Relaxed surfaces of LiPr2Ni2 (P4/mbm)

Miller indices refer to the conventional cell with roughly a = 7.5 Å, c = 3.8 Å. A slab's termination, or an adsorbate's site, needn't be the most stable one. Unless it was free, the lattice is the bulk crystal's, which may come from another functional.

A (110) slab with N added as an adsorbate (8 Li, 1 N, 16 Ni and 16 Pr atoms), relaxed in RPBE with the first 26 atoms held:
41
Lattice="7.8575 0 0 0 10.8093 0 0 0 26.3693" pbc="T T F"
Li 0 10.556 6.626
Li 3.929 10.556 6.626
Pr 1.964 2.782 7.465
Pr 5.893 2.782 7.465
Ni 0 8.312 8.081
Ni 3.929 8.312 8.081
Ni 0 1.463 8.96
Ni 3.929 1.463 8.96
Pr 1.964 6.294 9.132
Pr 5.893 6.294 9.132
Ni 0 3.97 9.237
Ni 3.929 3.97 9.237
Pr 1.964 10.041 9.268
Pr 5.893 10.041 9.268
Ni 0 8.107 10.471
Ni 3.929 8.107 10.471
Pr 1.964 2.702 11.138
Pr 5.893 2.702 11.138
Li 0 0 11.935
Li 3.929 0 11.935
Li 0 5.405 11.935
Li 3.929 5.405 11.935
Pr 1.964 8.107 12.731
Pr 5.893 8.107 12.731
Ni 0 2.702 13.398
Ni 3.929 2.702 13.398
Ni 0 6.823 14.358
Ni 0 9.364 14.543
Pr 1.895 4.594 14.749
Pr 5.962 4.594 14.749
Ni 3.929 9.253 14.664
Pr 1.974 0.796 14.756
Pr 5.883 0.796 14.756
Ni 3.929 6.829 14.94
Ni 0 2.651 15.793
Ni 3.929 2.822 15.767
N 0 6.299 16.243
Pr 1.783 7.877 16.474
Pr 6.075 7.877 16.474
Li 0 4.745 17.419
Li 3.929 4.939 17.35

A (110) slab with N added as an adsorbate (8 Li, 1 N, 16 Ni and 16 Pr atoms), relaxed in RPBE with the first 26 atoms held:
41
Lattice="7.8575 0 0 0 10.8093 0 0 0 26.3693" pbc="T T F"
Li 0 10.556 6.626
Li 3.929 10.556 6.626
Pr 1.964 2.782 7.465
Pr 5.893 2.782 7.465
Ni 0 8.312 8.081
Ni 3.929 8.312 8.081
Ni 0 1.463 8.96
Ni 3.929 1.463 8.96
Pr 1.964 6.294 9.132
Pr 5.893 6.294 9.132
Ni 0 3.97 9.237
Ni 3.929 3.97 9.237
Pr 1.964 10.041 9.268
Pr 5.893 10.041 9.268
Ni 0 8.107 10.471
Ni 3.929 8.107 10.471
Pr 1.964 2.702 11.138
Pr 5.893 2.702 11.138
Li 0 0 11.935
Li 3.929 0 11.935
Li 0 5.405 11.935
Li 3.929 5.405 11.935
Pr 1.964 8.107 12.731
Pr 5.893 8.107 12.731
Ni 0 2.702 13.398
Ni 3.929 2.702 13.398
Ni 4.044 6.923 14.577
Ni 7.742 6.923 14.577
Pr 5.893 0.815 14.663
Pr 5.893 4.588 14.667
Ni 3.934 9.332 14.657
Ni 7.853 9.332 14.657
Pr 1.964 0.836 14.813
Pr 1.964 4.642 14.877
Ni 4.075 2.719 15.783
Ni 7.711 2.719 15.783
Pr 5.893 8.161 16.377
Pr 1.964 7.851 16.601
N 1.964 5.688 16.991
Li 0.277 4.906 17.491
Li 3.651 4.906 17.491

A (110) slab with N added as an adsorbate (8 Li, 1 N, 16 Ni and 16 Pr atoms), relaxed in RPBE with the first 26 atoms held:
41
Lattice="7.8575 0 0 0 10.8093 0 0 0 26.3693" pbc="T T F"
Li 0 10.556 6.626
Li 3.929 10.556 6.626
Pr 1.964 2.782 7.465
Pr 5.893 2.782 7.465
Ni 0 8.312 8.081
Ni 3.929 8.312 8.081
Ni 0 1.463 8.96
Ni 3.929 1.463 8.96
Pr 1.964 6.294 9.132
Pr 5.893 6.294 9.132
Ni 0 3.97 9.237
Ni 3.929 3.97 9.237
Pr 1.964 10.041 9.268
Pr 5.893 10.041 9.268
Ni 0 8.107 10.471
Ni 3.929 8.107 10.471
Pr 1.964 2.702 11.138
Pr 5.893 2.702 11.138
Li 0 0 11.935
Li 3.929 0 11.935
Li 0 5.405 11.935
Li 3.929 5.405 11.935
Pr 1.964 8.107 12.731
Pr 5.893 8.107 12.731
Ni 0 2.702 13.398
Ni 3.929 2.702 13.398
Ni 0 9.461 14.229
Pr 1.994 4.687 14.585
Pr 5.863 4.687 14.585
Ni 0 6.898 14.75
Ni 3.929 9.413 14.711
Pr 1.845 0.898 14.949
Pr 6.013 0.898 14.949
Ni 3.929 6.978 14.913
Ni 3.929 2.955 15.781
Ni 0 3.094 15.772
N 0 10.123 16.034
Pr 1.778 8.441 16.421
Pr 6.08 8.441 16.421
Li 0 5.335 17.213
Li 3.929 5.254 17.244

A (110) slab (8 Li, 16 Ni and 16 Pr atoms), relaxed in RPBE with the first 26 atoms held:
40
Lattice="7.8575 0 0 0 10.8093 0 0 0 26.3693" pbc="T T F"
Li 0 10.556 6.626
Li 3.929 10.556 6.626
Pr 1.964 2.782 7.465
Pr 5.893 2.782 7.465
Ni 0 8.312 8.081
Ni 3.929 8.312 8.081
Ni 0 1.463 8.96
Ni 3.929 1.463 8.96
Pr 1.964 6.294 9.132
Pr 5.893 6.294 9.132
Ni 0 3.97 9.237
Ni 3.929 3.97 9.237
Pr 1.964 10.041 9.268
Pr 5.893 10.041 9.268
Ni 0 8.107 10.471
Ni 3.929 8.107 10.471
Pr 1.964 2.702 11.138
Pr 5.893 2.702 11.138
Li 0 0 11.935
Li 3.929 0 11.935
Li 0 5.405 11.935
Li 3.929 5.405 11.935
Pr 1.964 8.107 12.731
Pr 5.893 8.107 12.731
Ni 0 2.702 13.398
Ni 3.929 2.702 13.398
Pr 1.964 4.634 14.602
Pr 5.893 4.634 14.602
Ni 0 9.372 14.637
Ni 3.929 9.371 14.638
Pr 1.964 0.888 14.735
Pr 5.893 0.888 14.735
Ni 0 6.867 14.896
Ni 3.929 6.866 14.898
Ni 0 2.908 15.787
Ni 3.929 2.906 15.787
Pr 1.964 8.185 16.403
Pr 5.893 8.185 16.403
Li 0 5.156 17.241
Li 3.929 5.155 17.243

A (201) slab (6 Li, 12 Ni and 12 Pr atoms), relaxed in RPBE:
30
Lattice="7.6433 0 0 0 10.9618 0 0 0 22.2946" pbc="T T F"
Pr 5.142 0.599 8.09
Ni 4.875 3.568 8.117
Pr 6.323 6.08 8.09
Ni 6.59 9.049 8.117
Li 7.578 2.859 8.443
Li 3.887 8.34 8.443
Pr 2.566 5.213 8.885
Pr 1.256 10.694 8.885
Ni 3.05 2.166 9.082
Ni 0.771 7.647 9.082
Ni 6.771 0.745 10.434
Ni 4.694 6.226 10.434
Pr 5.24 3.287 10.803
Pr 6.225 8.768 10.803
Li 3.822 0.151 11.147
Li 0 5.632 11.147
Pr 1.418 2.497 11.491
Pr 2.403 7.977 11.491
Ni 2.949 5.039 11.861
Ni 0.873 10.52 11.861
Ni 6.872 3.618 13.213
Ni 4.593 9.099 13.213
Pr 6.388 0.57 13.41
Pr 5.077 6.051 13.41
Li 3.757 2.925 13.851
Li 0.065 8.406 13.851
Ni 1.053 2.216 14.178
Pr 1.321 5.185 14.205
Ni 2.769 7.697 14.178
Pr 2.501 10.666 14.205

A (201) slab with N added as an adsorbate (6 Li, 1 N, 12 Ni and 12 Pr atoms), relaxed in RPBE with the first 16 atoms held:
31
Lattice="7.6433 0 0 0 10.9618 0 0 0 22.2946" pbc="T T F"
Pr 5.142 0.599 6.84
Pr 6.323 6.08 6.84
Ni 4.875 3.568 6.867
Ni 6.59 9.049 6.867
Li 7.578 2.859 7.193
Li 3.887 8.34 7.193
Pr 2.566 5.213 7.635
Pr 1.256 10.694 7.635
Ni 3.05 2.166 7.832
Ni 0.771 7.647 7.832
Ni 6.771 0.745 9.184
Ni 4.694 6.226 9.184
Pr 5.24 3.287 9.553
Pr 6.225 8.768 9.553
Li 3.822 0.151 9.897
Li 0 5.632 9.897
Pr 1.407 2.47 10.218
Pr 2.446 7.995 10.214
Ni 3.039 4.974 10.557
Ni 0.881 10.486 10.595
Ni 6.872 3.514 11.948
N 7.173 5.38 11.928
Ni 4.59 9.175 11.911
Pr 6.402 0.504 12.188
Pr 5.072 6.162 12.196
Li 3.836 2.87 12.54
Li 0.097 8.308 12.571
Ni 1.07 2.156 12.902
Ni 2.72 7.866 12.948
Pr 1.45 5.204 13.036
Pr 2.457 10.669 12.977

A (201) slab with N added as an adsorbate (6 Li, 1 N, 12 Ni and 12 Pr atoms), relaxed in RPBE with the first 16 atoms held:
31
Lattice="7.6433 0 0 0 10.9618 0 0 0 22.2946" pbc="T T F"
Pr 5.142 0.599 6.84
Pr 6.323 6.08 6.84
Ni 4.875 3.568 6.867
Ni 6.59 9.049 6.867
Li 7.578 2.859 7.193
Li 3.887 8.34 7.193
Pr 2.566 5.213 7.635
Pr 1.256 10.694 7.635
Ni 3.05 2.166 7.832
Ni 0.771 7.647 7.832
Ni 6.771 0.745 9.184
Ni 4.694 6.226 9.184
Pr 5.24 3.287 9.553
Pr 6.225 8.768 9.553
Li 3.822 0.151 9.897
Li 0 5.632 9.897
Pr 2.415 7.945 10.237
Pr 1.44 2.504 10.268
Ni 2.912 5.003 10.556
Ni 0.872 10.545 10.579
Ni 6.948 3.588 11.94
Ni 4.584 9.107 11.961
Pr 6.356 0.557 12.175
Pr 5.123 6.059 12.277
N 3.321 4.719 12.401
Li 0.093 8.445 12.594
Li 3.825 2.922 12.763
Ni 0.917 2.122 12.979
Ni 2.666 7.912 12.988
Pr 2.468 10.665 12.981
Pr 1.36 5.156 13.286

A (201) slab with N added as an adsorbate (6 Li, 1 N, 12 Ni and 12 Pr atoms), relaxed in RPBE with the first 16 atoms held:
31
Lattice="7.6433 0 0 0 10.9618 0 0 0 22.2946" pbc="T T F"
Pr 5.142 0.599 6.84
Pr 6.323 6.08 6.84
Ni 4.875 3.568 6.867
Ni 6.59 9.049 6.867
Li 7.578 2.859 7.193
Li 3.887 8.34 7.193
Pr 2.566 5.213 7.635
Pr 1.256 10.694 7.635
Ni 3.05 2.166 7.832
Ni 0.771 7.647 7.832
Ni 6.771 0.745 9.184
Ni 4.694 6.226 9.184
Pr 5.24 3.287 9.553
Pr 6.225 8.768 9.553
Li 3.822 0.151 9.897
Li 0 5.632 9.897
Pr 1.415 2.519 10.2
Pr 2.276 7.987 10.408
Ni 1.026 10.699 10.401
Ni 2.932 5.056 10.587
N 0.643 9.665 11.945
Ni 6.86 3.485 11.999
Ni 4.547 8.943 11.988
Pr 6.524 0.315 12.203
Pr 5.095 5.921 12.186
Li 3.784 2.753 12.59
Li 7.596 8.144 12.835
Ni 1.105 2.171 12.922
Pr 1.366 5.009 13.022
Ni 2.927 7.438 13.056
Pr 2.404 10.445 13.16

A (201) slab with N added as an adsorbate (6 Li, 1 N, 12 Ni and 12 Pr atoms), relaxed in RPBE with the first 16 atoms held:
31
Lattice="7.6433 0 0 0 10.9618 0 0 0 22.2946" pbc="T T F"
Pr 5.142 0.599 6.84
Pr 6.323 6.08 6.84
Ni 4.875 3.568 6.867
Ni 6.59 9.049 6.867
Li 7.578 2.859 7.193
Li 3.887 8.34 7.193
Pr 2.566 5.213 7.635
Pr 1.256 10.694 7.635
Ni 3.05 2.166 7.832
Ni 0.771 7.647 7.832
Ni 6.771 0.745 9.184
Ni 4.694 6.226 9.184
Pr 5.24 3.287 9.553
Pr 6.225 8.768 9.553
Li 3.822 0.151 9.897
Li 0 5.632 9.897
Pr 1.381 2.543 10.201
Pr 2.382 7.946 10.186
Ni 2.952 4.951 10.411
Ni 1.066 10.541 10.629
Ni 6.882 3.98 11.893
Ni 1.417 5.613 12.135
Ni 5.197 8.903 12.103
Pr 6.577 0.474 12.159
Ni 1.924 1.047 12.389
Pr 4.502 6.18 12.406
Li 4.055 2.801 12.598
N 2.177 7.285 12.648
Li 0.118 7.735 12.666
Pr 2.792 9.42 13.315
Pr 0.958 3.43 13.732

A (201) slab with N added as an adsorbate (6 Li, 1 N, 12 Ni and 12 Pr atoms), relaxed in RPBE with the first 16 atoms held:
31
Lattice="7.6433 0 0 0 10.9618 0 0 0 22.2946" pbc="T T F"
Pr 5.142 0.599 6.84
Pr 6.323 6.08 6.84
Ni 4.875 3.568 6.867
Ni 6.59 9.049 6.867
Li 7.578 2.859 7.193
Li 3.887 8.34 7.193
Pr 2.566 5.213 7.635
Pr 1.256 10.694 7.635
Ni 3.05 2.166 7.832
Ni 0.771 7.647 7.832
Ni 6.771 0.745 9.184
Ni 4.694 6.226 9.184
Pr 5.24 3.287 9.553
Pr 6.225 8.768 9.553
Li 3.822 0.151 9.897
Li 0 5.632 9.897
Pr 2.42 8.012 10.252
Pr 1.614 2.446 10.37
Ni 0.786 10.493 10.534
Ni 2.943 5.123 10.58
N 3.897 1.396 11.514
Ni 6.896 3.824 11.879
Pr 6.098 0.721 12.063
Ni 4.738 8.93 12.071
Pr 5.11 6.113 12.205
Li 3.829 3.048 12.548
Li 0.022 8.547 12.599
Pr 2.57 0.006 12.796
Ni 2.776 7.816 12.945
Ni 0.763 2.41 13.027
Pr 1.373 5.297 12.951
